Relaxed structures: Pca21 HfO2(210) on P2/c GdTaO4(001)

1 cell of HfO2(210) on 2 of GdTaO4(001), with [001] along [100]; the film is strained by +2.1% and −3.4% in the plane and +0.9% along its normal. The learned potential PET-MAD placed the film on the substrate, for up to three pairs of terminations. DFT then relaxed up to 6 Å on each side of the interface, with the rest of the substrate held and the rest of the film rigid, and the same atoms of each slab alone.

The interface (14 Gd, 32 Hf, 120 O and 14 Ta atoms), relaxed in r2SCAN+rVV10:
180
Lattice="5.141 0 0 0 10.9234 0 0 0 50.4" pbc="T T F"
O 0.25 2.74 6.503
O 0.25 8.201 6.503
O 3.376 5.14 6.686
O 3.376 10.602 6.686
Gd 1.882 1.294 7.603
Ta 4.482 3.945 7.55
Gd 1.882 6.756 7.603
Ta 4.482 9.406 7.55
O 0.667 5.08 8.3
O 0.667 10.542 8.3
O 3.162 2.975 8.64
O 3.162 8.437 8.64
O 0.49 2.45 9.107
O 0.49 7.911 9.107
O 3.096 0.409 9.37
O 3.096 5.871 9.37
Ta 4.282 1.624 10.195
Gd 1.693 4.163 10.185
Ta 4.282 7.085 10.195
Gd 1.693 9.625 10.185
O 0.291 0.396 10.993
O 0.291 5.858 10.993
O 2.929 2.407 11.409
O 2.929 7.868 11.409
O 0.17 3.023 11.613
O 0.17 8.485 11.613
O 2.782 5.005 12.036
O 2.782 10.467 12.036
Gd 1.393 1.283 12.818
Ta 3.963 3.785 12.818
Gd 1.393 6.745 12.818
Ta 3.963 9.247 12.818
O 0.004 5.005 13.601
O 0.004 10.467 13.601
O 2.629 3.068 14.096
O 2.629 8.53 14.096
O 4.988 2.394 14.185
O 4.988 7.856 14.185
O 2.472 0.457 14.68
O 2.472 5.918 14.68
Ta 3.654 1.676 15.463
Gd 1.083 4.179 15.463
Ta 3.654 7.138 15.463
Gd 1.083 9.64 15.463
O 4.835 0.457 16.245
O 4.835 5.918 16.245
O 2.32 2.394 16.741
O 2.32 7.856 16.741
O 4.678 3.068 16.83
O 4.678 8.53 16.83
O 2.163 5.005 17.325
O 2.163 10.467 17.325
Gd 0.774 1.283 18.108
Ta 3.344 3.785 18.108
Gd 0.774 6.745 18.108
Ta 3.344 9.247 18.108
O 4.526 5.005 18.89
O 4.526 10.467 18.89
O 1.989 3.061 19.334
O 2.026 8.52 19.357
O 4.345 2.363 19.457
O 4.396 7.843 19.572
O 1.813 0.46 19.968
O 1.88 5.933 19.979
Ta 3.02 1.659 20.739
Gd 0.545 4.212 20.739
Ta 3.051 7.125 20.812
Gd 0.472 9.649 20.776
O 4.03 0.317 21.606
O 4.039 5.751 21.707
O 1.808 2.561 21.939
O 1.743 7.987 21.92
O 4.277 3.003 22.014
O 4.196 8.424 22.288
O 1.46 10.645 22.668
O 1.503 5.09 22.784
Ta 3.091 4.102 23.114
Ta 2.89 9.56 23.258
Gd 0.107 1.397 23.477
Gd 0.331 6.879 23.639
O 3.974 10.633 24.197
O 4.175 5.076 24.258
O 3.068 2.783 24.41
O 1.991 8.518 24.53
O 0.381 2.174 25.51
O 4.879 7.705 25.619
Hf 4.169 3.671 26.098
Hf 1.169 9.025 26.403
O 0.355 5.21 26.5
O 2.949 5.274 26.661
O 5.109 10.611 26.661
O 2.482 10.625 26.784
O 2.579 2.872 27.12
Hf 1.283 1.3 27.185
Hf 4.222 6.681 27.307
O 2.475 7.911 27.422
O 5.106 3.2 28
Hf 1.631 4.581 28.049
O 5.126 8.48 28.173
Hf 3.928 10.268 28.341
O 0.168 0.869 28.845
O 2.745 1.007 28.994
O 0.314 6.023 28.953
O 2.922 6.123 29.095
Hf 1.599 7.676 29.443
O 2.244 9.554 29.407
Hf 4.087 2.438 29.715
O 2.312 3.561 29.729
O 4.764 10.061 30.44
Hf 1.491 0.231 30.507
O 4.877 4.059 30.762
Hf 4.123 5.905 30.791
O 0.276 7.542 31.082
O 2.83 7.633 31.245
O 0.262 1.722 31.303
O 2.847 1.798 31.439
O 2.276 5.286 31.72
Hf 1.542 3.424 31.751
Hf 4.122 9.074 32.055
O 2.246 10.141 32.064
O 4.817 5.841 32.819
Hf 1.552 6.905 32.828
Hf 4.112 1.631 33.132
O 4.843 10.692 33.162
O 0.276 3.26 33.444
O 2.83 3.336 33.583
O 0.262 8.348 33.64
O 2.847 8.425 33.777
O 2.276 0.99 34.057
Hf 1.542 10.051 34.088
Hf 4.122 4.778 34.392
O 2.246 5.844 34.401
O 4.817 1.545 35.156
Hf 1.552 2.608 35.165
O 4.843 6.396 35.5
Hf 4.112 8.258 35.469
O 0.276 9.886 35.782
O 2.83 9.963 35.92
O 0.262 4.052 35.977
O 2.847 4.128 36.114
Hf 1.542 5.754 36.425
O 2.276 7.617 36.395
Hf 4.122 0.481 36.73
O 2.246 1.547 36.739
O 4.817 8.171 37.494
Hf 1.552 9.235 37.502
O 4.843 2.099 37.837
Hf 4.112 3.961 37.807
O 0.276 5.59 38.119
O 2.83 5.666 38.257
O 0.262 10.679 38.315
O 2.847 10.755 38.451
Hf 1.554 1.483 38.773
O 2.315 3.323 38.78
Hf 4.036 7.169 39.062
O 2.19 8.236 39.118
O 4.902 3.812 39.849
Hf 1.495 4.98 39.793
O 4.814 8.753 40.136
Hf 4.188 10.639 40.096
O 0.357 1.261 40.474
O 2.901 1.333 40.644
O 0.159 6.385 40.572
O 2.71 6.513 40.76
Hf 1.298 8.031 41.246
O 2.51 4.115 41.435
O 2.619 9.793 41.353
Hf 4.246 2.754 41.52
O 0.019 10.315 42.138
Hf 1.697 0.67 42.343
O 5.068 4.505 42.522
Hf 3.792 6.115 42.466
O 5.027 7.662 42.848
O 2.469 7.739 42.931
O 0.418 2.094 42.956
O 2.941 2.231 43.085
Hf 3.683 9.296 43.059
Hf 1.689 3.784 43.225
O 2.758 5.241 43.945
O 2.488 10.589 43.88

The strained slab of Pca21 HfO2(210) alone (32 Hf and 64 O atoms), relaxed in r2SCAN+rVV10:
96
Lattice="5.141 0 0 0 10.9234 0 0 0 32" pbc="T T F"
O 0.217 2.127 6.837
O 5.079 7.696 6.908
Hf 4.275 3.579 7.535
O 0.387 5.123 7.691
Hf 1.12 9.001 7.722
O 3.002 5.27 7.827
O 5.044 10.553 7.857
O 2.463 10.632 7.951
Hf 1.228 1.259 8.329
O 2.523 2.853 8.268
Hf 4.284 6.689 8.434
O 2.598 7.972 8.646
O 5.094 3.238 9.335
Hf 1.691 4.603 9.255
O 0.058 8.492 9.431
Hf 3.879 10.25 9.537
O 0.151 0.845 10.037
O 0.351 6.023 10.125
O 2.742 0.982 10.216
O 2.946 6.098 10.303
O 2.242 9.534 10.643
Hf 1.633 7.643 10.677
O 2.336 3.548 10.935
Hf 4.081 2.385 10.983
Hf 1.48 0.201 11.718
O 4.762 10.052 11.673
O 4.89 4.042 12.003
Hf 4.135 5.878 12.003
O 0.289 7.512 12.296
O 0.271 1.705 12.528
O 2.838 7.615 12.471
O 2.856 1.781 12.665
O 2.284 5.269 12.945
Hf 1.55 3.407 12.976
Hf 4.131 9.057 13.28
O 2.255 10.124 13.29
O 4.826 5.824 14.045
Hf 1.561 6.888 14.053
Hf 4.12 1.614 14.357
O 4.852 10.675 14.388
O 0.284 3.243 14.67
O 2.838 3.319 14.808
O 0.271 8.331 14.865
O 2.856 8.408 15.002
O 2.284 0.973 15.283
Hf 1.55 10.034 15.313
Hf 4.131 4.761 15.618
O 2.255 5.827 15.627
O 4.826 1.528 16.382
Hf 1.561 2.591 16.39
O 4.852 6.378 16.725
Hf 4.12 8.241 16.695
O 0.284 9.869 17.007
O 2.838 9.946 17.145
O 0.271 4.035 17.203
O 2.856 4.111 17.339
O 2.284 7.599 17.62
Hf 1.55 5.737 17.651
Hf 4.131 0.464 17.955
O 2.255 1.53 17.964
O 4.826 8.154 18.719
Hf 1.561 9.218 18.728
Hf 4.12 3.944 19.032
O 4.852 2.082 19.062
O 0.284 5.573 19.344
O 2.838 5.649 19.483
O 0.271 10.662 19.54
O 2.856 10.738 19.677
Hf 1.563 1.466 19.998
O 2.323 3.305 20.006
Hf 4.045 7.152 20.287
O 2.199 8.219 20.343
Hf 1.504 4.963 21.018
O 4.91 3.795 21.075
Hf 4.197 10.621 21.322
O 4.822 8.736 21.362
O 0.365 1.244 21.699
O 0.167 6.367 21.798
O 2.91 1.316 21.869
O 2.718 6.496 21.986
Hf 1.306 8.014 22.472
O 2.627 9.776 22.578
Hf 4.255 2.737 22.746
O 2.518 4.098 22.661
O 0.027 10.298 23.364
Hf 1.705 0.653 23.568
O 5.076 4.488 23.748
Hf 3.8 6.098 23.691
O 5.035 7.645 24.073
O 0.427 2.077 24.182
O 2.478 7.722 24.157
O 2.949 2.214 24.31
Hf 3.691 9.278 24.285
Hf 1.698 3.767 24.45
O 2.496 10.572 25.106
O 2.766 5.224 25.171
